Relaxed structures from a DFT study of Co at the Σ7 (111) twist grain boundary in fcc Cu

They can include metastable forms and reference structures, such as a clean host or a free molecule. Learned potentials proposed many of the starting structures, and made any amorphous part.

A periodic cell (CoCu272, net moment 1.9 μB), relaxed in r2SCAN with the first 42 atoms held:
273
Lattice="10.0342 5.7932 0 -10.0342 5.7932 0 0.9193 1.8469 27.0566" pbc="T T T"
Cu -2.649 2.04 0.041
Cu -4.966 2.892 0.038
Cu 1.723 2.892 0.038
Cu -0.711 3.716 0.015
Cu 5.978 3.716 0.015
Cu -7.898 6.226 0.034
Cu -1.209 6.226 0.034
Cu 5.481 6.226 0.034
Cu -5.994 7.833 0.041
Cu 0.696 7.833 0.041
Cu -1.621 8.685 0.038
Cu 2.634 9.509 0.015
Cu -0.296 1.278 0.087
Cu -3.052 4.601 0.088
Cu 3.637 4.601 0.088
Cu -5.489 5.315 0.107
Cu 1.201 5.315 0.107
Cu 7.89 5.315 0.107
Cu -3.64 7.071 0.087
Cu 3.049 7.071 0.087
Cu 0.293 10.394 0.088
Cu 1.228 2.668 24.914
Cu -2.705 5.989 24.91
Cu 3.984 5.988 24.91
Cu -4.551 7.746 24.891
Cu 2.138 7.746 24.891
Cu 8.828 7.746 24.891
Cu -2.117 8.461 24.914
Cu 4.572 8.461 24.914
Cu 0.64 11.782 24.91
Cu 3.565 3.552 24.982
Cu -0.69 4.374 24.962
Cu -5.063 5.232 24.956
Cu 1.626 5.232 24.956
Cu -6.964 6.836 24.963
Cu -0.274 6.836 24.963
Cu 6.415 6.836 24.963
Cu 0.22 9.345 24.982
Cu 6.91 9.345 24.982
Cu -4.034 10.167 24.962
Cu 2.655 10.167 24.962
Cu -1.718 11.024 24.956
Cu 2.634 1.783 2.12
Cu 0.252 2.628 2.112
Cu -2.137 3.431 2.109
Cu 4.552 3.432 2.109
Cu -4.52 4.261 2.135
Cu 2.169 4.262 2.135
Cu -6.938 5.093 2.116
Cu -0.248 5.093 2.115
Cu 6.441 5.093 2.116
Cu -9.314 5.939 2.131
Cu -2.624 5.939 2.131
Cu 4.065 5.939 2.131
Cu -5.02 6.746 2.133
Cu 1.67 6.746 2.134
Cu 8.359 6.746 2.134
Cu -0.71 7.576 2.12
Cu 5.979 7.576 2.12
Cu -3.093 8.421 2.112
Cu 3.597 8.421 2.112
Cu 1.208 9.225 2.109
Cu -1.175 10.055 2.135
Cu 1.202 1.508 4.184
Cu -1.185 2.331 4.182
Cu -3.571 3.155 4.186
Cu 3.117 3.155 4.185
Cu -5.966 3.989 4.183
Cu 0.724 3.989 4.184
Cu -1.668 4.812 4.181
Cu 5.021 4.812 4.181
Cu -4.054 5.641 4.191
Cu 2.636 5.641 4.19
Cu 9.325 5.642 4.191
Cu -6.446 6.466 4.186
Cu 0.243 6.466 4.185
Cu 6.933 6.466 4.186
Cu -2.143 7.302 4.184
Cu 4.547 7.302 4.184
Cu -4.529 8.125 4.181
Cu 2.16 8.125 4.182
Cu -0.227 8.948 4.185
Cu -2.621 9.782 4.184
Cu 1.676 10.605 4.181
Cu -0.232 1.223 6.248
Cu 1.679 2.877 6.248
Cu -0.711 3.706 6.246
Cu -3.099 4.53 6.248
Cu 3.59 4.53 6.247
Cu -5.488 5.36 6.25
Cu 1.201 5.36 6.25
Cu -7.878 6.187 6.245
Cu -1.189 6.187 6.246
Cu 5.501 6.187 6.246
Cu -3.577 7.016 6.247
Cu 3.113 7.016 6.247
Cu -5.965 7.841 6.249
Cu 0.725 7.841 6.249
Cu 7.414 7.841 6.25
Cu -1.665 8.671 6.248
Cu 5.024 8.67 6.247
Cu -4.056 9.499 6.246
Cu 2.633 9.499 6.246
Cu 0.245 10.323 6.249
Cu 7.891 5.36 6.251
Cu 0.24 2.598 8.311
Cu -2.147 3.422 8.315
Cu 4.542 3.422 8.312
Cu -4.533 4.245 8.311
Cu 2.155 4.246 8.31
Cu -6.92 5.08 8.309
Cu -0.231 5.08 8.31
Cu 6.459 5.08 8.31
Cu -2.622 5.905 8.305
Cu 4.066 5.904 8.304
Cu -5.008 6.734 8.313
Cu 1.682 6.734 8.315
Cu 8.371 6.734 8.315
Cu -7.401 7.558 8.31
Cu -0.71 7.559 8.311
Cu 5.979 7.559 8.312
Cu -3.104 8.392 8.309
Cu 3.585 8.391 8.309
Cu 1.198 9.214 8.313
Cu -1.189 10.039 8.313
Cu 0.722 11.698 8.305
Cu 1.19 1.49 10.362
Cu -1.194 2.321 10.388
Cu -3.584 3.127 10.386
Cu 3.105 3.127 10.38
Cu 0.723 3.972 10.375
Cu -1.657 4.8 10.363
Cu 5.031 4.799 10.363
Cu -4.051 5.608 10.365
Cu 2.638 5.607 10.367
Cu -6.428 6.453 10.376
Cu 0.262 6.454 10.379
Cu 6.952 6.454 10.379
Cu -2.156 7.286 10.36
Cu 4.533 7.284 10.359
Cu -4.538 8.115 10.383
Cu 2.151 8.114 10.387
Cu -0.238 8.92 10.385
Cu -2.622 9.765 10.377
Cu 4.068 9.763 10.373
Cu 1.687 10.592 10.362
Cu -0.707 11.401 10.367
Cu -3.038 4.478 12.417
Cu 3.651 4.471 12.415
Cu -7.869 6.227 12.39
Cu -1.184 6.232 12.386
Cu 5.504 6.227 12.385
Cu -3.621 6.944 12.408
Cu 3.069 6.941 12.41
Cu 9.758 6.944 12.409
Cu 0.307 10.271 12.415
Cu 1.627 2.864 12.453
Cu -0.686 3.713 12.454
Cu -5.465 5.32 12.46
Cu 1.221 5.326 12.463
Cu 7.91 5.326 12.464
Cu -5.968 7.834 12.472
Cu 0.721 7.836 12.48
Cu 7.41 7.836 12.481
Cu -1.715 8.659 12.457
Cu 4.973 8.652 12.454
Cu -4.03 9.503 12.454
Cu 2.659 9.502 12.452
Cu 0.263 1.65 14.645
Cu 2.627 2.405 14.594
Cu -1.747 3.262 14.59
Cu 0.687 4.081 14.571
Cu -3.664 4.975 14.636
Cu 3.027 4.969 14.634
Co -5.521 6.593 14.588
Cu 1.18 6.585 14.591
Cu 7.872 6.587 14.591
Cu -3.085 7.447 14.645
Cu 3.609 7.443 14.644
Cu -0.716 8.194 14.6
Cu 5.975 8.2 14.6
Cu -5.093 9.063 14.591
Cu 1.596 9.052 14.588
Cu -2.657 9.877 14.573
Cu 4.029 9.873 14.566
Cu -0.32 10.758 14.636
Cu -1.235 5.686 14.667
Cu 5.458 5.693 14.669
Cu 2.106 11.475 14.674
Cu -0.272 3.003 16.67
Cu 2.118 3.809 16.665
Cu -2.189 4.634 16.694
Cu 4.5 4.64 16.695
Cu -6.46 5.469 16.676
Cu 0.227 5.468 16.674
Cu 6.918 5.467 16.674
Cu -4.085 6.309 16.692
Cu 2.605 6.313 16.685
Cu 9.296 6.312 16.685
Cu -8.376 7.124 16.691
Cu -1.692 7.121 16.692
Cu 4.999 7.124 16.693
Cu 0.691 7.949 16.678
Cu 7.381 7.95 16.677
Cu -5.995 7.955 16.68
Cu -3.618 8.794 16.67
Cu 3.071 8.798 16.669
Cu -1.228 9.599 16.666
Cu 5.46 9.601 16.662
Cu 1.151 10.427 16.696
Cu 1.169 2.716 18.74
Cu -3.135 3.537 18.745
Cu 3.555 3.539 18.748
Cu -0.739 4.371 18.744
Cu 5.95 4.37 18.744
Cu -5.036 5.195 18.746
Cu 1.653 5.196 18.741
Cu -6.949 6.85 18.748
Cu -0.261 6.849 18.747
Cu 6.429 6.85 18.746
Cu -4.563 7.684 18.745
Cu 2.126 7.684 18.742
Cu 8.816 7.684 18.742
Cu -2.176 8.509 18.741
Cu 4.513 8.509 18.74
Cu 0.211 9.33 18.748
Cu 2.605 10.164 18.745
Cu -1.692 10.99 18.741
Cu 0.694 11.818 18.749
Cu -2.65 6.023 18.753
Cu 4.038 6.025 18.751
Cu -1.697 3.264 20.81
Cu 0.697 4.097 20.807
Cu -3.605 4.919 20.815
Cu 3.084 4.92 20.815
Cu -1.218 5.744 20.813
Cu 5.471 5.744 20.811
Cu -5.522 6.579 20.809
Cu 1.168 6.579 20.807
Cu 7.858 6.579 20.807
Cu -3.13 7.405 20.805
Cu 3.559 7.405 20.804
Cu 10.248 7.404 20.804
Cu -7.435 8.232 20.813
Cu -0.745 8.232 20.813
Cu 5.944 8.232 20.813
Cu -5.042 9.058 20.812
Cu 1.647 9.057 20.812
Cu -2.648 9.891 20.808
Cu 4.041 9.89 20.809
Cu -0.261 10.713 20.814
Cu 2.126 11.538 20.812
Cu -0.247 2.999 22.861
Cu 2.135 3.829 22.888
Cu -2.165 4.632 22.886
Cu 4.525 4.632 22.886
Cu 0.217 5.478 22.876
Cu 6.906 5.478 22.876
Cu -4.092 6.307 22.863
Cu 2.597 6.307 22.863
Cu -8.387 7.116 22.867
Cu -1.697 7.116 22.868
Cu 4.992 7.116 22.867
Cu -6.01 7.96 22.881
Cu 0.679 7.96 22.881
Cu 7.369 7.96 22.881
Cu -3.592 8.792 22.862
Cu 3.097 8.792 22.862
Cu -1.21 9.622 22.888
Cu 5.479 9.622 22.888
Cu 1.179 10.425 22.885
Cu 3.561 11.271 22.876
Cu -0.748 12.1 22.863

A periodic cell (CoCu272, net moment 1.9 μB), relaxed in r2SCAN with the first 42 atoms held:
273
Lattice="10.0342 5.7932 0 -10.0342 5.7932 0 0.9193 1.8469 27.0566" pbc="T T T"
Cu -2.649 2.04 0.041
Cu -4.966 2.892 0.038
Cu 1.723 2.892 0.038
Cu -0.711 3.716 0.015
Cu 5.978 3.716 0.015
Cu -7.898 6.226 0.034
Cu -1.209 6.226 0.034
Cu 5.481 6.226 0.034
Cu -5.994 7.833 0.041
Cu 0.696 7.833 0.041
Cu -1.621 8.685 0.038
Cu 2.634 9.509 0.015
Cu -0.296 1.278 0.087
Cu -3.052 4.601 0.088
Cu 3.637 4.601 0.088
Cu -5.489 5.315 0.107
Cu 1.201 5.315 0.107
Cu 7.89 5.315 0.107
Cu -3.64 7.071 0.087
Cu 3.049 7.071 0.087
Cu 0.293 10.394 0.088
Cu 1.228 2.668 24.914
Cu -2.705 5.989 24.91
Cu 3.984 5.988 24.91
Cu -4.551 7.746 24.891
Cu 2.138 7.746 24.891
Cu 8.828 7.746 24.891
Cu -2.117 8.461 24.914
Cu 4.572 8.461 24.914
Cu 0.64 11.782 24.91
Cu 3.565 3.552 24.982
Cu -0.69 4.374 24.962
Cu -5.063 5.232 24.956
Cu 1.626 5.232 24.956
Cu -6.964 6.836 24.963
Cu -0.274 6.836 24.963
Cu 6.415 6.836 24.963
Cu 0.22 9.345 24.982
Cu 6.91 9.345 24.982
Cu -4.034 10.167 24.962
Cu 2.655 10.167 24.962
Cu -1.718 11.024 24.956
Cu 2.634 1.784 2.12
Cu 0.251 2.629 2.111
Cu -2.137 3.433 2.109
Cu 4.552 3.433 2.109
Cu -4.52 4.263 2.135
Cu 2.169 4.263 2.135
Cu -6.938 5.095 2.116
Cu -0.249 5.095 2.116
Cu 6.441 5.095 2.116
Cu -9.314 5.94 2.131
Cu -2.625 5.94 2.131
Cu 4.065 5.94 2.131
Cu -5.02 6.748 2.134
Cu 1.669 6.748 2.134
Cu 8.358 6.748 2.133
Cu -0.711 7.577 2.12
Cu 5.979 7.577 2.12
Cu -3.093 8.423 2.112
Cu 3.596 8.423 2.112
Cu 1.207 9.226 2.109
Cu -1.176 10.056 2.135
Cu 1.201 1.51 4.184
Cu -1.186 2.334 4.182
Cu -3.572 3.158 4.185
Cu 3.117 3.158 4.186
Cu -5.966 3.992 4.184
Cu 0.723 3.991 4.183
Cu -1.669 4.815 4.181
Cu 5.02 4.815 4.181
Cu -4.055 5.644 4.191
Cu 2.635 5.644 4.191
Cu 9.324 5.644 4.19
Cu -6.447 6.469 4.186
Cu 0.242 6.469 4.186
Cu 6.931 6.469 4.186
Cu -2.144 7.304 4.184
Cu 4.546 7.304 4.184
Cu -4.53 8.127 4.182
Cu 2.159 8.127 4.182
Cu -0.228 8.951 4.185
Cu -2.622 9.785 4.184
Cu 1.676 10.608 4.181
Cu -0.233 1.227 6.247
Cu 1.678 2.88 6.248
Cu -0.713 3.709 6.246
Cu -3.101 4.534 6.248
Cu 3.588 4.534 6.249
Cu 1.2 5.362 6.249
Cu -7.879 6.19 6.246
Cu -1.19 6.191 6.246
Cu 5.499 6.191 6.246
Cu -3.578 7.021 6.248
Cu 3.112 7.02 6.247
Cu -5.966 7.844 6.25
Cu 0.722 7.845 6.248
Cu 7.412 7.845 6.249
Cu -1.667 8.674 6.248
Cu 5.023 8.674 6.247
Cu -4.058 9.503 6.247
Cu 2.633 9.503 6.245
Cu 0.243 10.328 6.247
Cu -5.489 5.364 6.251
Cu 7.889 5.364 6.25
Cu 0.238 2.604 8.31
Cu -2.149 3.427 8.314
Cu 4.54 3.427 8.315
Cu 2.154 4.249 8.312
Cu -4.534 4.251 8.312
Cu -6.922 5.084 8.312
Cu -0.233 5.084 8.309
Cu 6.457 5.086 8.31
Cu -2.624 5.911 8.305
Cu 4.063 5.912 8.307
Cu -5.01 6.739 8.315
Cu 1.679 6.738 8.314
Cu 8.37 6.739 8.315
Cu -7.402 7.563 8.312
Cu -0.711 7.564 8.313
Cu 5.978 7.563 8.311
Cu -3.106 8.397 8.311
Cu 3.584 8.397 8.31
Cu 1.195 9.221 8.313
Cu -1.192 10.044 8.312
Cu 0.72 11.705 8.304
Cu 1.186 1.5 10.361
Cu -1.197 2.328 10.388
Cu -3.585 3.132 10.385
Cu 3.103 3.132 10.385
Cu 0.719 3.977 10.376
Cu -1.661 4.806 10.363
Cu 5.03 4.805 10.364
Cu -4.053 5.615 10.366
Cu 2.634 5.613 10.368
Cu -6.429 6.46 10.38
Cu 0.256 6.459 10.379
Cu 6.951 6.459 10.38
Cu -2.16 7.293 10.361
Cu 4.534 7.29 10.361
Cu -4.542 8.121 10.387
Co 2.149 8.12 10.39
Cu -0.243 8.927 10.386
Cu -2.625 9.772 10.377
Cu 4.068 9.772 10.377
Cu 1.686 10.602 10.363
Cu -0.709 11.409 10.366
Cu -3.041 4.483 12.414
Cu 3.651 4.481 12.415
Cu -7.877 6.242 12.389
Cu -1.19 6.238 12.388
Cu 5.505 6.237 12.388
Cu 3.068 6.948 12.414
Cu -3.624 6.952 12.409
Cu 9.755 6.952 12.409
Cu 0.306 10.276 12.412
Cu 1.628 2.872 12.458
Cu -0.687 3.72 12.455
Cu -5.469 5.331 12.466
Cu 1.219 5.333 12.463
Cu 7.91 5.331 12.464
Cu -5.969 7.84 12.481
Cu 0.72 7.84 12.483
Cu 7.41 7.841 12.481
Cu -1.718 8.664 12.46
Cu 4.971 8.662 12.458
Cu -4.031 9.513 12.455
Cu 2.658 9.515 12.459
Cu 0.269 1.642 14.646
Cu 2.632 2.396 14.6
Cu -1.743 3.253 14.59
Cu 0.691 4.075 14.571
Cu -3.66 4.959 14.637
Cu 3.03 4.961 14.637
Cu -5.505 6.581 14.592
Cu 1.184 6.581 14.594
Cu 7.874 6.581 14.591
Cu -3.076 7.436 14.646
Cu 3.614 7.438 14.65
Cu -0.714 8.188 14.601
Cu 5.977 8.189 14.6
Cu -5.088 9.047 14.59
Cu 1.6 9.047 14.593
Cu -2.654 9.869 14.572
Cu 4.036 9.87 14.574
Cu -0.316 10.754 14.636
Cu -1.23 5.677 14.666
Cu 5.458 5.678 14.666
Cu 2.115 11.469 14.666
Cu -0.27 2.998 16.669
Cu 2.121 3.801 16.665
Cu -2.188 4.63 16.693
Cu 4.502 4.629 16.694
Cu -6.459 5.463 16.675
Cu 0.23 5.462 16.675
Cu 6.919 5.463 16.673
Cu -4.082 6.306 16.686
Cu 2.608 6.306 16.687
Cu 9.297 6.306 16.686
Cu -8.377 7.116 16.692
Cu -1.688 7.116 16.693
Cu 5.003 7.117 16.694
Cu -5.995 7.945 16.678
Cu 0.694 7.944 16.679
Cu 7.384 7.945 16.678
Cu -3.614 8.791 16.669
Cu 3.075 8.792 16.671
Cu -1.224 9.594 16.666
Cu 5.465 9.594 16.666
Cu 1.156 10.424 16.693
Cu 1.17 2.711 18.74
Cu -3.132 3.533 18.747
Cu 3.557 3.533 18.747
Cu -0.738 4.366 18.744
Cu 5.952 4.367 18.744
Cu -5.035 5.192 18.742
Cu 1.655 5.192 18.742
Cu -6.948 6.846 18.747
Cu -0.259 6.845 18.747
Cu 6.431 6.845 18.747
Cu -4.561 7.68 18.742
Cu 2.128 7.679 18.744
Cu 8.818 7.68 18.743
Cu -2.175 8.504 18.741
Cu 4.515 8.504 18.741
Cu 0.213 9.326 18.747
Cu 2.607 10.16 18.744
Cu -1.69 10.985 18.741
Cu -2.65 6.019 18.75
Cu 4.04 6.019 18.75
Cu 0.695 11.813 18.75
Cu -1.696 3.261 20.811
Cu 0.698 4.094 20.807
Cu -3.604 4.917 20.814
Cu 3.085 4.917 20.814
Cu -1.218 5.741 20.812
Cu 5.472 5.741 20.812
Cu -5.52 6.576 20.808
Cu 1.169 6.576 20.808
Cu 7.859 6.576 20.808
Cu -3.129 7.402 20.804
Cu 3.56 7.401 20.805
Cu 10.25 7.402 20.804
Cu -7.434 8.229 20.813
Cu -0.744 8.229 20.813
Cu 5.946 8.229 20.813
Cu -5.041 9.054 20.811
Cu 1.648 9.055 20.811
Cu -2.647 9.888 20.808
Cu 4.043 9.888 20.808
Cu -0.26 10.71 20.814
Cu 2.127 11.535 20.812
Cu -0.247 2.998 22.862
Cu 2.135 3.828 22.888
Cu -2.164 4.631 22.885
Cu 4.525 4.631 22.886
Cu 0.217 5.476 22.876
Cu 6.906 5.476 22.876
Cu -4.092 6.306 22.863
Cu 2.598 6.306 22.863
Cu -8.386 7.114 22.867
Cu -1.697 7.114 22.867
Cu 4.993 7.114 22.867
Cu -6.01 7.958 22.881
Cu 0.68 7.958 22.881
Cu 7.369 7.958 22.881
Cu -3.591 8.791 22.861
Cu 3.098 8.791 22.862
Cu -1.21 9.621 22.888
Cu 5.48 9.621 22.888
Cu 1.18 10.424 22.885
Cu 3.562 11.269 22.876
Cu -0.747 12.099 22.863

A periodic cell (CoCu272, net moment 1.9 μB), relaxed in r2SCAN with the first 42 atoms held:
273
Lattice="10.0342 5.7932 0 -10.0342 5.7932 0 0.9193 1.8469 27.0566" pbc="T T T"
Cu -2.649 2.04 0.041
Cu -4.966 2.892 0.038
Cu 1.723 2.892 0.038
Cu -0.711 3.716 0.015
Cu 5.978 3.716 0.015
Cu -7.898 6.226 0.034
Cu -1.209 6.226 0.034
Cu 5.481 6.226 0.034
Cu -5.994 7.833 0.041
Cu 0.696 7.833 0.041
Cu -1.621 8.685 0.038
Cu 2.634 9.509 0.015
Cu -0.296 1.278 0.087
Cu -3.052 4.601 0.088
Cu 3.637 4.601 0.088
Cu -5.489 5.315 0.107
Cu 1.201 5.315 0.107
Cu 7.89 5.315 0.107
Cu -3.64 7.071 0.087
Cu 3.049 7.071 0.087
Cu 0.293 10.394 0.088
Cu 1.228 2.668 24.914
Cu -2.705 5.989 24.91
Cu 3.984 5.988 24.91
Cu -4.551 7.746 24.891
Cu 2.138 7.746 24.891
Cu 8.828 7.746 24.891
Cu -2.117 8.461 24.914
Cu 4.572 8.461 24.914
Cu 0.64 11.782 24.91
Cu 3.565 3.552 24.982
Cu -0.69 4.374 24.962
Cu -5.063 5.232 24.956
Cu 1.626 5.232 24.956
Cu -6.964 6.836 24.963
Cu -0.274 6.836 24.963
Cu 6.415 6.836 24.963
Cu 0.22 9.345 24.982
Cu 6.91 9.345 24.982
Cu -4.034 10.167 24.962
Cu 2.655 10.167 24.962
Cu -1.718 11.024 24.956
Cu 2.634 1.784 2.12
Cu 0.251 2.629 2.112
Cu -2.137 3.433 2.109
Cu 4.552 3.433 2.109
Cu -4.52 4.263 2.135
Cu 2.169 4.263 2.135
Cu -6.938 5.095 2.116
Cu -0.249 5.095 2.116
Cu 6.44 5.095 2.116
Cu -9.314 5.94 2.131
Cu -2.625 5.94 2.131
Cu 4.065 5.94 2.131
Cu -5.02 6.748 2.133
Cu 1.669 6.748 2.134
Cu 8.358 6.748 2.134
Cu -0.711 7.577 2.12
Cu 5.979 7.577 2.12
Cu -3.093 8.423 2.112
Cu 3.596 8.423 2.112
Cu 1.207 9.226 2.109
Cu -1.175 10.056 2.135
Cu 1.201 1.511 4.184
Cu -1.186 2.334 4.182
Cu -3.573 3.158 4.186
Cu 3.117 3.158 4.185
Cu -5.967 3.992 4.184
Cu 0.723 3.992 4.184
Cu -1.669 4.815 4.181
Cu 5.02 4.815 4.181
Cu -4.055 5.644 4.191
Cu 2.635 5.644 4.191
Cu 9.324 5.644 4.191
Cu -6.447 6.469 4.186
Cu 0.242 6.469 4.186
Cu 6.932 6.469 4.186
Cu -2.144 7.304 4.184
Cu 4.546 7.304 4.184
Cu -4.53 8.128 4.182
Cu 2.159 8.128 4.182
Cu -0.228 8.951 4.185
Cu -2.622 9.785 4.184
Cu 1.676 10.608 4.181
Cu -0.233 1.228 6.248
Cu 1.678 2.881 6.248
Cu -0.713 3.71 6.246
Cu -3.101 4.534 6.248
Cu 3.588 4.534 6.249
Cu -7.88 6.191 6.245
Cu -1.191 6.191 6.245
Cu 5.499 6.191 6.246
Cu -3.578 7.021 6.248
Cu 3.111 7.021 6.247
Cu -5.966 7.845 6.249
Cu 0.723 7.845 6.249
Cu 7.412 7.845 6.25
Cu -1.667 8.674 6.248
Cu 5.022 8.674 6.248
Cu -4.057 9.503 6.247
Cu 2.632 9.503 6.247
Cu 0.243 10.328 6.248
Cu -5.489 5.364 6.25
Cu 1.2 5.364 6.251
Cu 7.89 5.364 6.25
Cu 0.238 2.604 8.311
Cu -2.149 3.427 8.315
Cu 4.54 3.427 8.314
Cu -4.536 4.251 8.312
Cu 2.154 4.251 8.313
Cu -6.921 5.086 8.31
Cu -0.233 5.085 8.31
Cu 6.457 5.086 8.31
Cu -2.625 5.91 8.305
Cu 4.064 5.911 8.305
Cu -5.01 6.74 8.315
Cu 1.68 6.74 8.315
Cu 8.369 6.74 8.315
Cu -7.402 7.564 8.312
Cu -0.713 7.563 8.311
Cu 5.977 7.564 8.312
Cu -3.107 8.397 8.311
Cu 3.583 8.397 8.311
Cu 1.195 9.22 8.314
Cu -1.191 10.044 8.311
Cu 0.72 11.704 8.305
Cu 1.187 1.499 10.36
Cu -1.197 2.328 10.388
Cu -3.586 3.133 10.386
Cu 3.104 3.133 10.385
Cu 0.72 3.978 10.377
Cu -1.659 4.807 10.363
Cu 5.029 4.807 10.362
Cu -4.055 5.615 10.366
Cu 2.635 5.615 10.366
Cu -6.43 6.46 10.38
Cu 0.259 6.46 10.378
Cu 6.949 6.461 10.379
Cu -2.159 7.291 10.36
Cu 4.531 7.292 10.361
Cu -4.542 8.122 10.387
Cu 2.148 8.122 10.387
Cu -0.242 8.925 10.383
Cu -2.624 9.772 10.375
Cu 4.066 9.772 10.376
Cu 1.686 10.6 10.361
Cu -0.709 11.408 10.365
Cu -3.039 4.485 12.413
Cu 3.65 4.484 12.413
Cu -7.878 6.238 12.387
Cu -1.187 6.24 12.387
Cu 5.503 6.239 12.387
Cu -3.625 6.951 12.41
Cu 3.066 6.953 12.408
Cu 9.755 6.95 12.408
Cu 0.305 10.276 12.408
Cu 1.629 2.871 12.458
Cu -0.687 3.719 12.455
Cu -5.47 5.331 12.464
Cu 1.219 5.332 12.463
Cu 7.909 5.332 12.461
Cu -5.97 7.841 12.48
Cu 0.72 7.841 12.479
Cu 7.41 7.841 12.482
Cu -1.718 8.664 12.454
Cu 4.973 8.664 12.458
Cu -4.032 9.514 12.453
Cu 2.658 9.513 12.455
Cu 0.27 1.648 14.643
Cu 2.633 2.396 14.6
Cu -1.744 3.254 14.59
Cu 0.692 4.078 14.571
Cu -3.659 4.961 14.636
Cu 3.03 4.961 14.637
Cu -5.503 6.583 14.591
Cu 1.187 6.582 14.59
Cu 7.874 6.581 14.592
Cu -3.075 7.439 14.646
Cu 3.613 7.438 14.645
Cu -0.713 8.188 14.596
Cu 5.977 8.189 14.6
Cu -5.089 9.048 14.588
Cu 1.6 9.05 14.59
Cu -2.653 9.871 14.569
Cu 4.036 9.87 14.572
Cu -0.312 10.759 14.631
Cu -1.23 5.676 14.665
Cu 5.457 5.679 14.665
Cu 2.118 11.473 14.665
Cu -0.27 3 16.669
Cu 2.12 3.801 16.666
Cu -2.188 4.629 16.693
Cu 4.5 4.63 16.692
Cu -6.457 5.464 16.674
Cu 0.231 5.463 16.673
Cu 6.917 5.464 16.674
Cu -4.082 6.306 16.686
Cu 2.609 6.306 16.686
Cu 9.296 6.309 16.684
Cu -8.377 7.118 16.691
Cu -1.687 7.115 16.692
Cu 5.001 7.118 16.692
Cu -5.996 7.945 16.678
Cu 0.697 7.944 16.677
Cu 7.383 7.946 16.678
Cu -3.617 8.791 16.669
Cu 3.077 8.792 16.669
Co -1.223 9.595 16.662
Cu 5.466 9.595 16.665
Cu 1.16 10.425 16.692
Cu 1.17 2.711 18.74
Cu -3.132 3.533 18.747
Cu 3.557 3.534 18.747
Cu -0.738 4.368 18.744
Cu 5.953 4.367 18.742
Cu -5.035 5.193 18.742
Cu 1.655 5.192 18.741
Cu 4.04 6.02 18.75
Cu -6.949 6.846 18.747
Cu -0.259 6.847 18.745
Cu 6.43 6.847 18.747
Cu -4.563 7.679 18.743
Cu 2.13 7.679 18.743
Cu 8.818 7.681 18.743
Cu -2.175 8.503 18.742
Cu 4.515 8.505 18.74
Cu 0.214 9.327 18.748
Cu 2.608 10.161 18.744
Cu -1.69 10.986 18.743
Cu 0.694 11.812 18.748
Cu -2.65 6.018 18.751
Cu -1.696 3.262 20.811
Cu 0.698 4.095 20.807
Cu -3.604 4.917 20.814
Cu 3.086 4.917 20.813
Cu -1.217 5.742 20.811
Cu 5.472 5.741 20.811
Cu -5.521 6.576 20.808
Cu 1.169 6.576 20.807
Cu 7.858 6.577 20.809
Cu -3.13 7.401 20.805
Cu 3.561 7.402 20.804
Cu 10.25 7.402 20.803
Cu -7.434 8.229 20.812
Cu -0.744 8.229 20.814
Cu 5.946 8.229 20.813
Cu -5.041 9.055 20.81
Cu 1.649 9.055 20.812
Cu -2.647 9.888 20.809
Cu 4.043 9.888 20.807
Cu -0.259 10.711 20.815
Cu 2.127 11.535 20.811
Cu -0.247 2.998 22.861
Cu 2.135 3.828 22.887
Cu -2.164 4.631 22.885
Cu 4.525 4.631 22.885
Cu 0.217 5.476 22.876
Cu 6.906 5.476 22.876
Cu -4.092 6.305 22.864
Cu 2.598 6.306 22.863
Cu -8.386 7.114 22.867
Cu -1.697 7.114 22.868
Cu 4.993 7.114 22.867
Cu -6.01 7.958 22.881
Cu 0.68 7.958 22.881
Cu 7.369 7.959 22.882
Cu -3.592 8.791 22.862
Cu 3.098 8.791 22.862
Cu -1.21 9.621 22.888
Cu 5.48 9.621 22.888
Cu 1.181 10.424 22.886
Cu 3.561 11.269 22.876
Cu -0.747 12.099 22.863
